Relaxed structures: Rb2LiCrBr6

Films of Rb2LiCrBr6 with (10-10) faces were cut to different thicknesses. Each has the bulk's composition, and bare surfaces. The in-plane lattice was held at the bulk's, and all atoms relaxed.

The (10-10) surface of Rb2LiCrBr6 (P-3m1), 6.3 Å film, spin-polarized, relaxed in HSE06:
10
Lattice="7.4852 0 0 0 6.4722 0 0 0 17.2083" pbc="T T F"
Br 3.743 4.764 6.608
Rb 0 4.715 6.853
Br 1.968 1.786 7.521
Br 5.517 1.786 7.521
Li 3.743 0 8.604
Cr 3.743 3.236 8.604
Br 1.968 4.686 9.688
Br 5.517 4.686 9.688
Rb 0 1.757 10.355
Br 3.743 1.708 10.601

The (10-10) surface of Rb2LiCrBr6 (P-3m1), 6.3 Å film, spin-polarized, relaxed in PBEsol:
10
Lattice="7.2891 0 0 0 6.3334 0 0 0 17.2083" pbc="T T F"
Br 3.645 4.663 6.615
Rb 0 4.648 6.879
Br 1.888 1.74 7.522
Br 5.401 1.74 7.522
Li 3.645 0 8.604
Cr 3.645 3.167 8.604
Br 1.888 4.594 9.686
Br 5.401 4.594 9.686
Rb 0 1.685 10.329
Br 3.645 1.67 10.593

The (10-10) surface of Rb2LiCrBr6 (P-3m1), 6.3 Å film, spin-polarized, relaxed in r2SCAN:
10
Lattice="7.4008 0 0 0 6.4088 0 0 0 17.2083" pbc="T T F"
Br 3.7 4.723 6.594
Rb 0 4.732 6.846
Br 1.92 1.756 7.514
Br 5.481 1.756 7.514
Li 3.7 0 8.604
Cr 3.7 3.204 8.604
Br 1.92 4.653 9.694
Br 5.481 4.653 9.694
Rb 0 1.677 10.363
Br 3.7 1.686 10.614

The (10-10) surface of Rb2LiCrBr6 (P-3m1), 6.3 Å film, spin-polarized, relaxed in r2SCAN+rVV10:
10
Lattice="7.2902 0 0 0 6.279 0 0 0 17.2083" pbc="T T F"
Br 3.645 4.637 6.588
Rb 0 4.695 6.842
Br 1.868 1.705 7.512
Br 5.422 1.705 7.512
Li 3.645 0 8.604
Cr 3.645 3.139 8.604
Br 1.868 4.574 9.697
Br 5.422 4.574 9.697
Rb 0 1.584 10.366
Br 3.645 1.642 10.621

The (10-10) surface of Rb2LiCrBr6 (P-3m1), 12.6 Å film, spin-polarized, relaxed in HSE06:
20
Lattice="7.4852 0 0 0 6.4722 0 0 0 23.5207" pbc="T T F"
Br 3.743 4.887 6.476
Rb 0 4.843 6.777
Br 1.951 1.929 7.466
Br 5.534 1.929 7.466
Li 3.743 0.164 8.426
Cr 3.743 3.382 8.487
Br 1.993 4.857 9.577
Br 5.492 4.857 9.577
Br 3.743 1.874 10.506
Rb 0 1.918 10.636
Rb 3.743 4.554 12.885
Br 0 4.599 13.015
Br 1.749 1.615 13.944
Br 5.736 1.615 13.944
Cr 0 3.09 15.034
Li 0 6.308 15.095
Br 1.791 4.543 16.055
Br 5.694 4.543 16.055
Rb 3.743 1.629 16.743
Br 0 1.585 17.044

The (10-10) surface of Rb2LiCrBr6 (P-3m1), 12.6 Å film, spin-polarized, relaxed in PBEsol:
20
Lattice="7.2891 0 0 0 6.3334 0 0 0 23.5207" pbc="T T F"
Br 3.645 4.776 6.572
Rb 0 4.776 6.884
Br 1.866 1.873 7.556
Br 5.423 1.873 7.556
Li 3.645 0.148 8.526
Cr 3.645 3.299 8.572
Br 1.911 4.75 9.661
Br 5.378 4.75 9.661
Br 3.645 1.817 10.58
Rb 0 1.837 10.657
Br 0 4.516 12.94
Rb 3.645 4.496 12.864
Br 1.733 1.583 13.86
Br 5.556 1.583 13.86
Cr 0 3.034 14.949
Li 0 6.186 14.995
Br 1.778 4.461 15.964
Br 5.511 4.461 15.964
Rb 3.645 1.558 16.636
Br 0 1.558 16.949

The (10-10) surface of Rb2LiCrBr6 (P-3m1), 12.6 Å film, spin-polarized, relaxed in r2SCAN:
20
Lattice="7.4008 0 0 0 6.4088 0 0 0 23.5207" pbc="T T F"
Br 3.7 4.834 6.503
Rb 0 4.86 6.808
Br 1.9 1.886 7.5
Br 5.501 1.886 7.5
Li 3.7 0.148 8.474
Cr 3.7 3.335 8.525
Br 1.944 4.807 9.623
Br 5.457 4.807 9.623
Br 3.7 1.834 10.557
Rb 0 1.828 10.653
Rb 3.7 4.581 12.867
Br 0 4.575 12.964
Br 1.756 1.602 13.897
Br 5.644 1.602 13.897
Cr 0 3.074 14.996
Li 0 6.261 15.046
Br 1.8 4.523 16.021
Br 5.601 4.523 16.021
Rb 3.7 1.549 16.712
Br 0 1.575 17.017

The (10-10) surface of Rb2LiCrBr6 (P-3m1), 12.6 Å film, spin-polarized, relaxed in r2SCAN+rVV10:
20
Lattice="7.2902 0 0 0 6.279 0 0 0 23.5207" pbc="T T F"
Br 3.645 4.742 6.541
Rb 0 4.826 6.847
Br 1.846 1.828 7.542
Br 5.444 1.828 7.542
Li 3.645 0.138 8.525
Cr 3.645 3.262 8.568
Br 1.891 4.72 9.669
Br 5.4 4.72 9.669
Br 3.645 1.779 10.604
Rb 0 1.717 10.673
Rb 3.645 4.562 12.847
Br 0 4.5 12.917
Br 1.755 1.559 13.852
Br 5.536 1.559 13.852
Cr 0 3.017 14.953
Li 0 6.141 14.996
Br 1.799 4.451 15.979
Br 5.491 4.451 15.979
Rb 3.645 1.453 16.674
Br 0 1.537 16.979

The (10-10) surface of Rb2LiCrBr6 (P-3m1), 18.9 Å film, spin-polarized, relaxed in HSE06:
30
Lattice="7.4852 0 0 0 6.4722 0 0 0 29.8332" pbc="T T F"
Br 3.743 4.783 6.399
Rb 0 4.743 6.701
Br 1.95 1.829 7.4
Br 5.535 1.829 7.4
Li 3.743 0.069 8.35
Cr 3.743 3.283 8.413
Br 1.995 4.764 9.496
Br 5.49 4.764 9.496
Br 3.743 1.784 10.442
Rb 0 1.887 10.6
Rb 3.743 4.603 12.768
Br 0 4.721 12.882
Br 1.765 1.757 13.893
Br 5.72 1.757 13.893
Li 0 0 14.917
Cr 0 3.236 14.917
Br 1.765 4.715 15.94
Br 5.72 4.715 15.94
Br 0 1.751 16.951
Rb 3.743 1.869 17.065
Rb 0 4.585 19.233
Br 3.743 4.688 19.391
Br 1.995 1.709 20.338
Br 5.49 1.709 20.338
Cr 3.743 3.189 21.42
Li 3.743 6.404 21.483
Br 1.95 4.643 22.433
Br 5.535 4.643 22.433
Rb 0 1.729 23.133
Br 3.743 1.689 23.434

The (10-10) surface of Rb2LiCrBr6 (P-3m1), 18.9 Å film, spin-polarized, relaxed in PBEsol:
30
Lattice="7.2891 0 0 0 6.3334 0 0 0 29.8332" pbc="T T F"
Br 3.645 4.685 6.569
Rb 0 4.69 6.88
Br 1.864 1.785 7.565
Br 5.425 1.785 7.565
Li 3.645 0.066 8.525
Cr 3.645 3.213 8.572
Br 1.912 4.671 9.653
Br 5.377 4.671 9.653
Br 3.645 1.741 10.592
Rb 0 1.811 10.7
Rb 3.645 4.55 12.827
Br 0 4.627 12.895
Br 1.755 1.714 13.897
Br 5.534 1.714 13.897
Li 0 0 14.917
Cr 0 3.167 14.917
Br 1.755 4.62 15.936
Br 5.534 4.62 15.936
Br 0 1.707 16.938
Rb 3.645 1.783 17.006
Rb 0 4.522 19.133
Br 3.645 4.592 19.242
Br 1.912 1.663 20.18
Br 5.377 1.663 20.18
Cr 3.645 3.12 21.261
Li 3.645 6.267 21.308
Br 1.864 4.548 22.268
Br 5.425 4.548 22.268
Rb 0 1.644 22.953
Br 3.645 1.648 23.264

The (10-10) surface of Rb2LiCrBr6 (P-3m1), 18.9 Å film, spin-polarized, relaxed in r2SCAN:
30
Lattice="7.4008 0 0 0 6.4088 0 0 0 29.8332" pbc="T T F"
Br 3.7 4.745 6.472
Rb 0 4.78 6.777
Br 1.899 1.8 7.479
Br 5.502 1.8 7.479
Li 3.7 0.066 8.448
Cr 3.7 3.249 8.496
Br 1.946 4.726 9.589
Br 5.455 4.726 9.589
Br 3.7 1.756 10.539
Rb 0 1.799 10.655
Rb 3.7 4.643 12.803
Br 0 4.687 12.874
Br 1.775 1.731 13.886
Br 5.626 1.731 13.886
Li 0 0 14.917
Cr 0 3.204 14.917
Br 1.775 4.678 15.947
Br 5.626 4.678 15.947
Br 0 1.722 16.959
Rb 3.7 1.766 17.03
Rb 0 4.61 19.179
Br 3.7 4.653 19.294
Br 1.946 1.683 20.245
Br 5.455 1.683 20.245
Cr 3.7 3.16 21.337
Li 3.7 6.343 21.385
Br 1.899 4.609 22.354
Br 5.502 4.609 22.354
Rb 0 1.629 23.056
Br 3.7 1.663 23.361

The (10-10) surface of Rb2LiCrBr6 (P-3m1), 18.9 Å film, spin-polarized, relaxed in r2SCAN+rVV10:
30
Lattice="7.2902 0 0 0 6.279 0 0 0 29.8332" pbc="T T F"
Br 3.645 4.662 6.536
Rb 0 4.752 6.842
Br 1.844 1.751 7.547
Br 5.446 1.751 7.547
Li 3.645 0.066 8.522
Cr 3.645 3.187 8.566
Br 1.892 4.649 9.659
Br 5.398 4.649 9.659
Br 3.645 1.712 10.612
Rb 0 1.698 10.701
Rb 3.645 4.626 12.826
Br 0 4.606 12.872
Br 1.776 1.682 13.884
Br 5.514 1.682 13.884
Li 0 0 14.917
Cr 0 3.139 14.917
Br 1.776 4.597 15.949
Br 5.514 4.597 15.949
Br 0 1.673 16.961
Rb 3.645 1.653 17.007
Rb 0 4.581 19.132
Br 3.645 4.567 19.221
Br 1.892 1.63 20.174
Br 5.398 1.63 20.174
Cr 3.645 3.092 21.267
Li 3.645 6.213 21.311
Br 1.844 4.528 22.286
Br 5.446 4.528 22.286
Rb 0 1.527 22.991
Br 3.645 1.617 23.297
